Relaxed structures from a DFT study of gaseous NbF5(NH3); name: amminepentafluoroniobium

They can include metastable forms and fragments. An ion may have rearranged or come apart. Learned potentials proposed many of the starting structures.

The neutral form of NbF5(NH3) (5 F, 3 H, 1 N and 1 Nb atoms, singlet), relaxed in ωB97X-D3(BJ):
10
pbc="F F F"
Nb -0.835 0.293 -0.412
F 0.144 -0.132 -1.956
F -1.28 0.544 1.393
F -2.418 0.822 -1.194
F -1.195 -1.535 -0.195
F 0.057 1.943 -0.366
N 1.154 -0.403 0.57
H 1.579 -1.143 0.02
H 0.981 -0.756 1.506
H 1.812 0.368 0.634

The cation of NbF5(NH3) (5 F, 3 H, 1 N and 1 Nb atoms, charge +1, doublet), relaxed in ωB97X-D3(BJ):
10
pbc="F F F"
Nb -1.592 -0.408 -0.891
F -3.168 -0.775 -1.726
F -1.138 0.906 -2.063
F 0.123 0.004 0.03
F -0.931 -2.085 -1.122
F -2.392 0.023 0.684
N 2.276 0.585 1.273
H 3.172 0.638 0.786
H 2.276 0.769 2.278
H 1.373 0.343 0.752

The anion of NbF5(NH3) (5 F, 3 H, 1 N and 1 Nb atoms, charge -1, doublet), relaxed in ωB97X-D3(BJ):
10
pbc="F F F"
Nb -0.15 -0.881 -0.281
F 0.896 -0.533 -1.948
F -0.511 -2.726 -0.798
F -1.665 0.028 -1.056
F 1.502 -1.07 0.698
F -1.156 -1.025 1.449
N 0.239 1.327 0.401
H -0.218 1.417 1.302
H -0.17 1.971 -0.263
H 1.233 1.493 0.496

The neutral form of NbF4(NH3) (4 F, 3 H, 1 N and 1 Nb atoms, doublet), relaxed in ωB97X-D3(BJ):
9
pbc="F F F"
Nb 0.015 0.39 0.973
F -0.223 2.036 0.098
F -1.633 -0.56 0.893
F 0.133 1.115 2.726
F 1.431 -0.824 1.202
N 0.072 -0.438 -1.223
H -0.779 -0.968 -1.393
H 0.863 -1.057 -1.368
H 0.121 0.307 -1.91

The cation of NbF4(NH3) (4 F, 3 H, 1 N and 1 Nb atoms, charge +1, singlet), relaxed in ωB97X-D3(BJ):
9
pbc="F F F"
Nb -0.019 0.378 0.975
F -0.358 1.917 0.089
F -1.362 -0.824 1.123
F -0.057 1.029 2.663
F 1.679 -0.246 0.964
N 0.024 -0.457 -1.179
H -0.858 -0.313 -1.672
H 0.204 -1.461 -1.206
H 0.746 -0.023 -1.755

The anion of NbF4(NH3) (4 F, 3 H, 1 N and 1 Nb atoms, charge -1, singlet), relaxed in ωB97X-D3(BJ):
9
pbc="F F F"
Nb -0.261 0.846 -1.503
F -0.61 0.349 -3.319
F -0.493 -0.982 -0.937
F -0.27 1.402 0.343
F 0.325 2.585 -2.048
N 0.183 -1.17 2.11
H 1.189 -1.291 2.162
H 0.033 -0.173 1.977
H -0.096 -1.567 1.216
